Relaxed structures from a DFT study of an adlayer of CH2CHCH2 on Pt(111)

They can include metastable forms and reference structures, such as a clean host or a free molecule. Learned potentials proposed many of the starting structures, and made any amorphous part.

A slab (C3H5Pt76), relaxed in rev-vdW-DF2 with the first 38 atoms held:
84
Lattice="12.1874 0 0 -6.0937 10.5546 0 0 0 25" pbc="T T F"
Pt 0 0 6
Pt 4.811 0.555 6
Pt 9.622 1.111 6
Pt 2.245 1.667 6
Pt 7.056 2.222 6
Pt -0.321 2.777 6
Pt 4.49 3.333 6
Pt 9.301 3.889 6
Pt 1.924 4.444 6
Pt 6.735 5 6
Pt -0.641 5.555 6
Pt 4.169 6.111 6
Pt -3.207 6.666 6
Pt 1.604 7.222 6
Pt 6.414 7.777 6
Pt -0.962 8.333 6
Pt 3.849 8.888 6
Pt -3.528 9.444 6
Pt 1.283 9.999 6
Pt 3.207 0.37 8.283
Pt 8.018 0.926 8.283
Pt 0.641 1.481 8.283
Pt 5.452 2.037 8.283
Pt 10.263 2.592 8.283
Pt 2.886 3.148 8.283
Pt 7.697 3.703 8.283
Pt 0.321 4.259 8.283
Pt 5.132 4.814 8.283
Pt -2.245 5.37 8.283
Pt 2.566 5.925 8.283
Pt 7.377 6.481 8.283
Pt 0 7.036 8.283
Pt 4.811 7.592 8.283
Pt -2.566 8.147 8.283
Pt 2.245 8.703 8.283
Pt -5.132 9.258 8.283
Pt -0.321 9.814 8.283
Pt 4.49 10.369 8.283
Pt 1.591 0.184 10.538
Pt 3.85 1.847 10.539
Pt 1.284 2.96 10.527
Pt 3.543 4.623 10.534
Pt 0.968 5.738 10.534
Pt 5.786 6.28 10.534
Pt -1.602 6.846 10.54
Pt 3.216 7.412 10.538
Pt -4.168 7.951 10.536
Pt 0.648 8.518 10.529
Pt 5.452 9.071 10.54
Pt -1.924 9.625 10.535
Pt 6.423 0.744 10.552
Pt 11.197 1.296 10.575
Pt 8.659 2.409 10.574
Pt 6.118 3.49 10.582
Pt -1.287 4.069 10.553
Pt 8.358 5.155 10.58
Pt 2.9 10.212 10.574
Pt 12.185 0.003 12.836
Pt 4.794 0.543 12.826
Pt 2.254 1.666 12.829
Pt -0.267 2.779 12.807
Pt 4.49 3.34 12.832
Pt 1.945 4.454 12.828
Pt 6.736 5.014 12.832
Pt -0.611 5.572 12.827
Pt 4.178 6.115 12.831
Pt -3.204 6.681 12.834
Pt 1.619 7.221 12.828
Pt 6.417 7.786 12.83
Pt -0.963 8.331 12.832
Pt 3.858 8.898 12.836
Pt -3.529 9.446 12.827
Pt 1.28 9.958 12.809
Pt 9.592 1.162 13.002
Pt 7.019 2.186 12.959
Pt 9.354 3.926 12.954
C 7.521 1.875 14.976
C 8.998 1.975 14.951
C 9.519 3.361 14.972
H 7.128 0.907 15.309
H -1.627 3.458 15.3
H 9.566 1.213 15.511
H 7.019 2.718 15.475
H 8.859 4.085 15.474

A slab (C3H5Pt76), relaxed in rev-vdW-DF2 with the first 38 atoms held:
84
Lattice="12.1874 0 0 -6.0937 10.5546 0 0 0 25" pbc="T T F"
Pt 0 0 6
Pt 4.811 0.555 6
Pt 9.622 1.111 6
Pt 2.245 1.667 6
Pt 7.056 2.222 6
Pt -0.321 2.777 6
Pt 4.49 3.333 6
Pt 9.301 3.889 6
Pt 1.924 4.444 6
Pt 6.735 5 6
Pt -0.641 5.555 6
Pt 4.169 6.111 6
Pt -3.207 6.666 6
Pt 1.604 7.222 6
Pt 6.414 7.777 6
Pt -0.962 8.333 6
Pt 3.849 8.888 6
Pt -3.528 9.444 6
Pt 1.283 9.999 6
Pt 3.207 0.37 8.283
Pt 8.018 0.926 8.283
Pt 0.641 1.481 8.283
Pt 5.452 2.037 8.283
Pt 10.263 2.592 8.283
Pt 2.886 3.148 8.283
Pt 7.697 3.703 8.283
Pt 0.321 4.259 8.283
Pt 5.132 4.814 8.283
Pt -2.245 5.37 8.283
Pt 2.566 5.925 8.283
Pt 7.377 6.481 8.283
Pt 0 7.036 8.283
Pt 4.811 7.592 8.283
Pt -2.566 8.147 8.283
Pt 2.245 8.703 8.283
Pt -5.132 9.258 8.283
Pt -0.321 9.814 8.283
Pt 4.49 10.369 8.283
Pt 1.61 0.179 10.533
Pt 11.228 1.287 10.537
Pt 3.857 1.841 10.536
Pt 8.659 2.395 10.54
Pt 1.287 2.964 10.535
Pt 6.097 3.5 10.537
Pt -1.273 4.066 10.534
Pt 3.531 4.619 10.538
Pt 8.341 5.172 10.537
Pt 5.772 6.287 10.533
Pt -1.597 6.839 10.532
Pt -4.165 7.952 10.537
Pt 5.454 9.063 10.526
Pt -1.917 9.62 10.53
Pt 6.43 0.706 10.575
Pt 0.981 5.768 10.599
Pt 3.188 7.397 10.584
Pt 0.662 8.506 10.589
Pt 2.875 10.175 10.562
Pt 4.803 0.55 12.832
Pt 9.64 1.11 12.825
Pt 2.25 1.649 12.831
Pt 7.059 2.219 12.838
Pt -0.31 2.766 12.834
Pt 4.501 3.316 12.835
Pt 9.3 3.87 12.831
Pt 1.941 4.401 12.831
Pt 6.749 4.983 12.832
Pt -0.668 5.519 12.825
Pt 4.204 6.078 12.823
Pt -3.213 6.65 12.831
Pt 6.436 7.756 12.833
Pt -1.005 8.319 12.802
Pt 3.92 8.894 12.791
Pt -3.531 9.437 12.831
Pt -6.069 10.549 12.832
Pt 1.597 7.176 13.046
Pt 1.272 10.005 12.972
C 1.361 9.555 15.02
C 1.99 8.231 15.056
C 1.284 7.002 15.165
H 3.075 8.208 15.214
H 0.212 7.025 15.38
H 0.324 9.571 15.382
H 1.815 6.117 15.524
H 1.976 10.347 15.465

A slab (C6H10Pt76), relaxed in rev-vdW-DF2 with the first 38 atoms held:
92
Lattice="12.1874 0 0 -6.0937 10.5546 0 0 0 25" pbc="T T F"
Pt 0 0 6
Pt 4.811 0.555 6
Pt 9.622 1.111 6
Pt 2.245 1.667 6
Pt 7.056 2.222 6
Pt -0.321 2.777 6
Pt 4.49 3.333 6
Pt 9.301 3.889 6
Pt 1.924 4.444 6
Pt 6.735 5 6
Pt -0.641 5.555 6
Pt 4.169 6.111 6
Pt -3.207 6.666 6
Pt 1.604 7.222 6
Pt 6.414 7.777 6
Pt -0.962 8.333 6
Pt 3.849 8.888 6
Pt -3.528 9.444 6
Pt 1.283 9.999 6
Pt 3.207 0.37 8.283
Pt 8.018 0.926 8.283
Pt 0.641 1.481 8.283
Pt 5.452 2.037 8.283
Pt 10.263 2.592 8.283
Pt 2.886 3.148 8.283
Pt 7.697 3.703 8.283
Pt 0.321 4.259 8.283
Pt 5.132 4.814 8.283
Pt -2.245 5.37 8.283
Pt 2.566 5.925 8.283
Pt 7.377 6.481 8.283
Pt 0 7.036 8.283
Pt 4.811 7.592 8.283
Pt -2.566 8.147 8.283
Pt 2.245 8.703 8.283
Pt -5.132 9.258 8.283
Pt -0.321 9.814 8.283
Pt 4.49 10.369 8.283
Pt 6.429 0.743 10.544
Pt 3.849 1.844 10.534
Pt 1.283 2.951 10.52
Pt 3.541 4.62 10.527
Pt 0.955 5.737 10.529
Pt 5.791 6.285 10.543
Pt 3.215 7.408 10.533
Pt 0.646 8.516 10.514
Pt -1.932 9.621 10.545
Pt 1.609 0.155 10.573
Pt 11.208 1.282 10.564
Pt 8.666 2.419 10.568
Pt 6.121 3.49 10.564
Pt -1.289 4.069 10.551
Pt 8.37 5.185 10.609
Pt -1.633 6.847 10.573
Pt -4.17 7.951 10.566
Pt 5.475 9.041 10.578
Pt 2.913 10.206 10.565
Pt 12.176 0.006 12.829
Pt 4.816 0.55 12.812
Pt 2.25 1.672 12.826
Pt -0.271 2.778 12.802
Pt 4.481 3.327 12.828
Pt 1.938 4.446 12.82
Pt 6.728 4.959 12.799
Pt -0.617 5.564 12.826
Pt 4.154 6.093 12.821
Pt 1.619 7.212 12.822
Pt -0.917 8.32 12.804
Pt 3.85 8.893 12.832
Pt 1.293 9.958 12.801
Pt 7.024 2.178 12.948
Pt -3.487 9.472 12.94
Pt 9.592 1.159 12.993
Pt 9.359 3.925 12.952
Pt -3.239 6.723 13.005
Pt 6.375 7.741 12.953
C 9.001 1.964 14.941
C -3.831 7.531 14.946
C 7.523 1.864 14.964
C 9.516 3.354 14.967
C 6.876 7.427 14.968
C -3.322 8.923 14.961
H 7.132 0.894 15.293
H -1.631 3.454 15.3
H 6.485 6.457 15.299
H -2.282 9.029 15.289
H 9.567 1.205 15.508
H 7.019 2.703 15.47
H 8.851 4.066 15.48
H -3.263 6.786 15.53
H 6.372 8.265 15.474
H -3.987 9.644 15.462

A slab (C6H10Pt76), relaxed in rev-vdW-DF2 with the first 38 atoms held:
92
Lattice="12.1874 0 0 -6.0937 10.5546 0 0 0 25" pbc="T T F"
Pt 0 0 6
Pt 4.811 0.555 6
Pt 9.622 1.111 6
Pt 2.245 1.667 6
Pt 7.056 2.222 6
Pt -0.321 2.777 6
Pt 4.49 3.333 6
Pt 9.301 3.889 6
Pt 1.924 4.444 6
Pt 6.735 5 6
Pt -0.641 5.555 6
Pt 4.169 6.111 6
Pt -3.207 6.666 6
Pt 1.604 7.222 6
Pt 6.414 7.777 6
Pt -0.962 8.333 6
Pt 3.849 8.888 6
Pt -3.528 9.444 6
Pt 1.283 9.999 6
Pt 3.207 0.37 8.283
Pt 8.018 0.926 8.283
Pt 0.641 1.481 8.283
Pt 5.452 2.037 8.283
Pt 10.263 2.592 8.283
Pt 2.886 3.148 8.283
Pt 7.697 3.703 8.283
Pt 0.321 4.259 8.283
Pt 5.132 4.814 8.283
Pt -2.245 5.37 8.283
Pt 2.566 5.925 8.283
Pt 7.377 6.481 8.283
Pt 0 7.036 8.283
Pt 4.811 7.592 8.283
Pt -2.566 8.147 8.283
Pt 2.245 8.703 8.283
Pt -5.132 9.258 8.283
Pt -0.321 9.814 8.283
Pt 4.49 10.369 8.283
Pt 11.236 1.28 10.519
Pt 3.85 1.843 10.533
Pt 1.278 2.951 10.527
Pt 3.528 4.621 10.526
Pt 0.939 5.73 10.53
Pt 5.776 6.295 10.533
Pt 3.203 7.394 10.533
Pt 0.639 8.513 10.519
Pt -1.921 9.624 10.545
Pt 2.899 10.171 10.523
Pt 1.625 0.153 10.572
Pt 6.442 0.762 10.577
Pt 8.646 2.419 10.596
Pt 6.11 3.498 10.562
Pt -1.314 4.059 10.574
Pt 8.358 5.198 10.595
Pt -1.635 6.845 10.576
Pt -4.17 7.957 10.565
Pt 5.475 9.041 10.58
Pt 4.825 0.551 12.808
Pt 9.674 1.054 12.783
Pt 2.245 1.674 12.829
Pt -0.309 2.768 12.824
Pt 4.452 3.334 12.812
Pt 1.912 4.441 12.824
Pt 6.7 4.997 12.77
Pt -0.637 5.549 12.836
Pt 4.141 6.093 12.826
Pt 1.607 7.2 12.827
Pt -0.912 8.322 12.805
Pt 3.847 8.862 12.832
Pt 1.304 9.963 12.82
Pt -6.08 10.549 12.829
Pt -3.486 9.479 12.94
Pt 7.066 2.203 13.037
Pt 9.318 3.912 12.974
Pt -3.236 6.733 12.998
Pt 6.372 7.744 12.958
C -3.821 7.537 14.943
C 8.944 3.625 15.019
C 6.886 7.431 14.97
C -3.316 8.931 14.96
C 8.124 2.409 15.057
H 8.658 1.465 15.221
C 6.707 2.389 15.152
H 6.497 6.461 15.303
H -2.275 9.037 15.286
H 6.172 3.322 15.352
H 8.419 4.521 15.378
H 6.213 1.481 15.506
H 9.931 3.505 15.482
H -3.249 6.797 15.528
H 6.382 8.267 15.479
H -3.981 9.649 15.465

A slab (C6H10Pt76), relaxed in rev-vdW-DF2 with the first 38 atoms held:
92
Lattice="12.1874 0 0 -6.0937 10.5546 0 0 0 25" pbc="T T F"
Pt 0 0 6
Pt 4.811 0.555 6
Pt 9.622 1.111 6
Pt 2.245 1.667 6
Pt 7.056 2.222 6
Pt -0.321 2.777 6
Pt 4.49 3.333 6
Pt 9.301 3.889 6
Pt 1.924 4.444 6
Pt 6.735 5 6
Pt -0.641 5.555 6
Pt 4.169 6.111 6
Pt -3.207 6.666 6
Pt 1.604 7.222 6
Pt 6.414 7.777 6
Pt -0.962 8.333 6
Pt 3.849 8.888 6
Pt -3.528 9.444 6
Pt 1.283 9.999 6
Pt 3.207 0.37 8.283
Pt 8.018 0.926 8.283
Pt 0.641 1.481 8.283
Pt 5.452 2.037 8.283
Pt 10.263 2.592 8.283
Pt 2.886 3.148 8.283
Pt 7.697 3.703 8.283
Pt 0.321 4.259 8.283
Pt 5.132 4.814 8.283
Pt -2.245 5.37 8.283
Pt 2.566 5.925 8.283
Pt 7.377 6.481 8.283
Pt 0 7.036 8.283
Pt 4.811 7.592 8.283
Pt -2.566 8.147 8.283
Pt 2.245 8.703 8.283
Pt -5.132 9.258 8.283
Pt -0.321 9.814 8.283
Pt 4.49 10.369 8.283
Pt 6.414 0.745 10.547
Pt 3.85 1.845 10.537
Pt 1.289 2.949 10.521
Pt -1.286 4.068 10.55
Pt 3.552 4.625 10.529
Pt 0.971 5.734 10.527
Pt 3.219 7.41 10.532
Pt 0.644 8.518 10.514
Pt 5.462 9.061 10.55
Pt 1.609 0.155 10.566
Pt 11.197 1.293 10.556
Pt 8.657 2.423 10.569
Pt 6.123 3.502 10.572
Pt 8.373 5.185 10.616
Pt 5.803 6.306 10.569
Pt -1.608 6.846 10.55
Pt -4.167 7.94 10.567
Pt -1.953 9.617 10.566
Pt 2.898 10.213 10.562
Pt 12.158 0.04 12.803
Pt 4.786 0.534 12.824
Pt 2.256 1.656 12.829
Pt -0.263 2.778 12.802
Pt 4.486 3.327 12.828
Pt 1.951 4.443 12.821
Pt 6.736 4.994 12.822
Pt -0.586 5.552 12.817
Pt 4.171 6.104 12.826
Pt 1.628 7.212 12.822
Pt -0.92 8.332 12.803
Pt 3.833 8.904 12.824
Pt 1.278 9.96 12.801
Pt 6.367 7.803 12.95
Pt 9.58 1.155 12.991
Pt 7.013 2.18 12.951
Pt 9.361 3.906 12.954
Pt -3.148 6.655 12.961
Pt -3.554 9.392 12.979
C 8.994 1.946 14.941
C -3.945 8.502 14.937
C 7.515 1.858 14.966
C 9.518 3.333 14.968
C -3.121 7.27 14.969
C 6.782 8.251 14.96
H 7.116 0.891 15.295
H -1.629 3.427 15.301
H -2.086 7.417 15.3
H 6.174 9.105 15.283
H 9.553 1.184 15.511
H 7.019 2.701 15.473
H 8.857 4.048 15.482
H -3.602 6.427 15.49
H 6.488 7.322 15.474
H -3.575 9.373 15.503

A slab (C6H10Pt76), relaxed in rev-vdW-DF2 with the first 38 atoms held:
92
Lattice="12.1874 0 0 -6.0937 10.5546 0 0 0 25" pbc="T T F"
Pt 0 0 6
Pt 4.811 0.555 6
Pt 9.622 1.111 6
Pt 2.245 1.667 6
Pt 7.056 2.222 6
Pt -0.321 2.777 6
Pt 4.49 3.333 6
Pt 9.301 3.889 6
Pt 1.924 4.444 6
Pt 6.735 5 6
Pt -0.641 5.555 6
Pt 4.169 6.111 6
Pt -3.207 6.666 6
Pt 1.604 7.222 6
Pt 6.414 7.777 6
Pt -0.962 8.333 6
Pt 3.849 8.888 6
Pt -3.528 9.444 6
Pt 1.283 9.999 6
Pt 3.207 0.37 8.283
Pt 8.018 0.926 8.283
Pt 0.641 1.481 8.283
Pt 5.452 2.037 8.283
Pt 10.263 2.592 8.283
Pt 2.886 3.148 8.283
Pt 7.697 3.703 8.283
Pt 0.321 4.259 8.283
Pt 5.132 4.814 8.283
Pt -2.245 5.37 8.283
Pt 2.566 5.925 8.283
Pt 7.377 6.481 8.283
Pt 0 7.036 8.283
Pt 4.811 7.592 8.283
Pt -2.566 8.147 8.283
Pt 2.245 8.703 8.283
Pt -5.132 9.258 8.283
Pt -0.321 9.814 8.283
Pt 4.49 10.369 8.283
Pt 6.411 0.736 10.546
Pt 3.844 1.843 10.538
Pt 1.282 2.957 10.519
Pt -1.292 4.067 10.547
Pt 3.549 4.625 10.528
Pt 0.969 5.736 10.528
Pt -1.607 6.849 10.524
Pt 3.214 7.408 10.532
Pt 0.64 8.517 10.52
Pt 1.597 0.171 10.559
Pt 11.192 1.293 10.555
Pt 8.652 2.404 10.569
Pt 6.11 3.487 10.57
Pt 8.35 5.151 10.566
Pt 5.799 6.304 10.575
Pt -4.192 7.958 10.593
Pt 5.463 9.05 10.579
Pt -1.957 9.614 10.565
Pt 2.898 10.207 10.564
Pt 12.146 0.049 12.8
Pt 4.792 0.537 12.822
Pt 2.246 1.678 12.823
Pt -0.274 2.786 12.805
Pt 4.481 3.329 12.831
Pt 1.937 4.449 12.823
Pt 6.729 4.97 12.819
Pt -0.604 5.556 12.82
Pt 4.156 6.096 12.821
Pt -3.159 6.623 12.789
Pt 1.613 7.213 12.825
Pt -0.953 8.315 12.826
Pt 3.817 8.904 12.816
Pt 1.261 9.954 12.805
Pt 9.35 3.898 12.947
Pt 9.575 1.155 13.001
Pt 7.009 2.17 12.954
Pt 6.406 7.774 13.041
Pt -3.524 9.455 12.96
C 8.986 1.956 14.947
C 7.506 1.859 14.97
C 9.503 3.346 14.966
C -3.894 9.202 15.011
C 7.467 7.991 15.062
H 7.999 7.048 15.236
C 6.05 7.975 15.152
H 7.114 0.89 15.301
H -1.645 3.448 15.298
H 5.521 8.914 15.345
H -4.407 10.112 15.351
H 9.548 1.203 15.524
H 7.005 2.7 15.474
H 8.838 4.064 15.472
H 5.55 7.074 15.514
H -2.905 9.079 15.469

A slab (C9H15Pt76), relaxed in rev-vdW-DF2 with the first 38 atoms held:
100
Lattice="12.1874 0 0 -6.0937 10.5546 0 0 0 25" pbc="T T F"
Pt 0 0 6
Pt 4.811 0.555 6
Pt 9.622 1.111 6
Pt 2.245 1.667 6
Pt 7.056 2.222 6
Pt -0.321 2.777 6
Pt 4.49 3.333 6
Pt 9.301 3.889 6
Pt 1.924 4.444 6
Pt 6.735 5 6
Pt -0.641 5.555 6
Pt 4.169 6.111 6
Pt -3.207 6.666 6
Pt 1.604 7.222 6
Pt 6.414 7.777 6
Pt -0.962 8.333 6
Pt 3.849 8.888 6
Pt -3.528 9.444 6
Pt 1.283 9.999 6
Pt 3.207 0.37 8.283
Pt 8.018 0.926 8.283
Pt 0.641 1.481 8.283
Pt 5.452 2.037 8.283
Pt 10.263 2.592 8.283
Pt 2.886 3.148 8.283
Pt 7.697 3.703 8.283
Pt 0.321 4.259 8.283
Pt 5.132 4.814 8.283
Pt -2.245 5.37 8.283
Pt 2.566 5.925 8.283
Pt 7.377 6.481 8.283
Pt 0 7.036 8.283
Pt 4.811 7.592 8.283
Pt -2.566 8.147 8.283
Pt 2.245 8.703 8.283
Pt -5.132 9.258 8.283
Pt -0.321 9.814 8.283
Pt 4.49 10.369 8.283
Pt 11.235 1.302 10.528
Pt 8.662 2.4 10.532
Pt 3.534 4.614 10.529
Pt 8.338 5.181 10.528
Pt 5.773 6.294 10.529
Pt -1.599 6.848 10.532
Pt -1.932 9.624 10.527
Pt 1.569 0.186 10.567
Pt 6.424 0.718 10.56
Pt 3.866 1.809 10.567
Pt 1.31 2.99 10.566
Pt 6.113 3.479 10.562
Pt -1.26 4.104 10.562
Pt 0.979 5.751 10.561
Pt 3.194 7.426 10.605
Pt -4.206 7.96 10.562
Pt 0.672 8.517 10.603
Pt 5.436 9.075 10.561
Pt 2.877 10.155 10.607
Pt 9.639 1.132 12.769
Pt 2.25 1.661 12.824
Pt -0.311 2.802 12.814
Pt 4.516 3.308 12.813
Pt 9.319 3.903 12.815
Pt 6.748 4.973 12.82
Pt 4.191 6.077 12.769
Pt -3.224 6.665 12.816
Pt -0.983 8.325 12.771
Pt -3.549 9.428 12.812
Pt -0.006 0.052 12.94
Pt 4.771 0.516 12.944
Pt 7.104 2.24 12.934
Pt 1.977 4.419 12.947
Pt -0.676 5.578 12.941
Pt 6.418 7.719 12.938
Pt 1.593 7.171 12.994
Pt 3.905 8.887 12.998
Pt 1.254 10.034 13.002
C 6.757 0.286 14.937
C 1.199 6.265 14.936
C 4.901 9.006 14.936
C 5.275 0.198 14.957
C 7.272 1.679 14.951
C 2.014 5.024 14.957
C -0.265 6.016 14.953
C 5.852 7.867 14.955
C 5.561 10.336 14.955
H 11.014 0.608 15.286
H 8.314 1.782 15.279
H 3.052 5.161 15.285
H -0.873 6.869 15.279
H 5.424 6.914 15.289
H -1.218 9.787 15.292
H 4.781 1.041 15.467
H 6.613 2.399 15.46
H 1.534 4.177 15.473
H -0.56 5.087 15.467
H 1.567 7.113 15.539
H 6.806 8.083 15.461
H 3.981 8.898 15.537
H 1.215 10.1 15.542
H -5.651 10.348 15.465

A slab (C9H15Pt76), relaxed in rev-vdW-DF2 with the first 38 atoms held:
100
Lattice="12.1874 0 0 -6.0937 10.5546 0 0 0 25" pbc="T T F"
Pt 0 0 6
Pt 4.811 0.555 6
Pt 9.622 1.111 6
Pt 2.245 1.667 6
Pt 7.056 2.222 6
Pt -0.321 2.777 6
Pt 4.49 3.333 6
Pt 9.301 3.889 6
Pt 1.924 4.444 6
Pt 6.735 5 6
Pt -0.641 5.555 6
Pt 4.169 6.111 6
Pt -3.207 6.666 6
Pt 1.604 7.222 6
Pt 6.414 7.777 6
Pt -0.962 8.333 6
Pt 3.849 8.888 6
Pt -3.528 9.444 6
Pt 1.283 9.999 6
Pt 3.207 0.37 8.283
Pt 8.018 0.926 8.283
Pt 0.641 1.481 8.283
Pt 5.452 2.037 8.283
Pt 10.263 2.592 8.283
Pt 2.886 3.148 8.283
Pt 7.697 3.703 8.283
Pt 0.321 4.259 8.283
Pt 5.132 4.814 8.283
Pt -2.245 5.37 8.283
Pt 2.566 5.925 8.283
Pt 7.377 6.481 8.283
Pt 0 7.036 8.283
Pt 4.811 7.592 8.283
Pt -2.566 8.147 8.283
Pt 2.245 8.703 8.283
Pt -5.132 9.258 8.283
Pt -0.321 9.814 8.283
Pt 4.49 10.369 8.283
Pt 1.607 0.19 10.517
Pt 11.231 1.305 10.506
Pt 8.665 2.395 10.54
Pt 3.537 4.61 10.526
Pt 8.342 5.178 10.526
Pt -1.596 6.847 10.53
Pt -1.912 9.623 10.526
Pt 6.434 0.718 10.561
Pt 3.883 1.815 10.57
Pt 1.312 2.987 10.569
Pt 6.117 3.48 10.56
Pt -1.259 4.101 10.563
Pt 0.975 5.743 10.56
Pt 5.781 6.302 10.552
Pt 3.186 7.409 10.595
Pt -4.205 7.962 10.568
Pt 0.677 8.515 10.606
Pt 5.436 9.045 10.591
Pt 2.883 10.155 10.605
Pt 0.029 0.059 12.774
Pt 9.675 1.11 12.796
Pt 2.264 1.664 12.825
Pt -0.304 2.788 12.823
Pt 4.52 3.312 12.817
Pt 9.325 3.889 12.816
Pt 6.76 4.963 12.805
Pt 4.193 6.071 12.765
Pt -3.208 6.659 12.803
Pt -0.982 8.324 12.775
Pt -3.525 9.445 12.802
Pt 4.785 0.521 12.949
Pt 7.118 2.229 12.939
Pt 1.976 4.413 12.949
Pt -0.677 5.561 12.94
Pt 1.573 7.156 12.993
Pt 6.422 7.777 13.027
Pt 3.819 8.882 12.975
Pt 1.249 10.037 13.011
C 6.761 0.285 14.946
C 1.184 6.255 14.936
C 5.277 0.207 14.964
C 7.284 1.675 14.957
C 2.012 5.021 14.957
C -0.278 5.99 14.954
C 4.274 8.706 15.016
C 6.445 7.356 15.142
C 5.738 8.582 15.05
H 6.302 9.509 15.213
H 8.327 1.774 15.282
H 3.049 5.168 15.283
H 5.892 6.433 15.341
H -0.893 6.837 15.282
H -1.222 9.799 15.299
H 3.752 7.814 15.388
H 4.787 1.052 15.472
H 6.629 2.4 15.467
H 1.542 4.171 15.478
H -0.563 5.058 15.466
H 1.538 7.106 15.544
H 7.481 7.363 15.488
H 3.91 9.63 15.484
H 1.212 10.097 15.555

A slab (C9H15Pt76), relaxed in rev-vdW-DF2 with the first 38 atoms held:
100
Lattice="12.1874 0 0 -6.0937 10.5546 0 0 0 25" pbc="T T F"
Pt 0 0 6
Pt 4.811 0.555 6
Pt 9.622 1.111 6
Pt 2.245 1.667 6
Pt 7.056 2.222 6
Pt -0.321 2.777 6
Pt 4.49 3.333 6
Pt 9.301 3.889 6
Pt 1.924 4.444 6
Pt 6.735 5 6
Pt -0.641 5.555 6
Pt 4.169 6.111 6
Pt -3.207 6.666 6
Pt 1.604 7.222 6
Pt 6.414 7.777 6
Pt -0.962 8.333 6
Pt 3.849 8.888 6
Pt -3.528 9.444 6
Pt 1.283 9.999 6
Pt 3.207 0.37 8.283
Pt 8.018 0.926 8.283
Pt 0.641 1.481 8.283
Pt 5.452 2.037 8.283
Pt 10.263 2.592 8.283
Pt 2.886 3.148 8.283
Pt 7.697 3.703 8.283
Pt 0.321 4.259 8.283
Pt 5.132 4.814 8.283
Pt -2.245 5.37 8.283
Pt 2.566 5.925 8.283
Pt 7.377 6.481 8.283
Pt 0 7.036 8.283
Pt 4.811 7.592 8.283
Pt -2.566 8.147 8.283
Pt 2.245 8.703 8.283
Pt -5.132 9.258 8.283
Pt -0.321 9.814 8.283
Pt 4.49 10.369 8.283
Pt 1.607 0.154 10.549
Pt 6.409 0.745 10.543
Pt 11.201 1.303 10.549
Pt 3.852 1.854 10.546
Pt 1.306 2.975 10.547
Pt -1.288 4.069 10.546
Pt -1.605 6.837 10.544
Pt 3.221 7.403 10.543
Pt 0.644 8.511 10.501
Pt 5.458 9.063 10.546
Pt 8.642 2.428 10.562
Pt 6.09 3.498 10.607
Pt 3.563 4.628 10.561
Pt 8.358 5.183 10.604
Pt 0.993 5.71 10.557
Pt 5.769 6.304 10.606
Pt -4.178 7.93 10.561
Pt -1.956 9.612 10.555
Pt 2.895 10.216 10.554
Pt 12.152 0.039 12.796
Pt 4.787 0.506 12.814
Pt 2.232 1.61 12.797
Pt -0.259 2.783 12.796
Pt 6.742 4.991 12.813
Pt -0.586 5.547 12.814
Pt 1.594 7.242 12.796
Pt -0.928 8.325 12.795
Pt 3.829 8.929 12.814
Pt 1.272 9.966 12.796
Pt 7.024 2.171 12.949
Pt 4.484 3.266 12.945
Pt 9.365 3.902 12.943
Pt 4.154 6.159 12.944
Pt 6.373 7.813 12.947
Pt 9.586 1.158 12.979
Pt 1.996 4.447 12.978
Pt -3.153 6.649 12.951
Pt -3.548 9.377 12.972
C 9.014 1.939 14.931
C 2.963 4.557 14.931
C -3.932 8.5 14.93
C 7.533 1.85 14.96
C 9.531 3.33 14.956
C 3.908 3.414 14.959
C 3.626 5.884 14.958
C -3.118 7.259 14.96
C 6.793 8.256 14.957
H 7.137 0.883 15.292
H 3.47 2.464 15.292
H -1.614 3.427 15.285
H 2.988 6.712 15.289
H -2.08 7.398 15.288
H 6.19 9.113 15.283
H 9.574 1.184 15.508
H 7.048 2.691 15.481
H 4.855 3.631 15.478
H 8.871 4.042 15.477
H 2.027 4.452 15.505
H 4.598 5.884 15.477
H -3.604 6.421 15.485
H 6.504 7.331 15.481
H -3.554 9.362 15.505
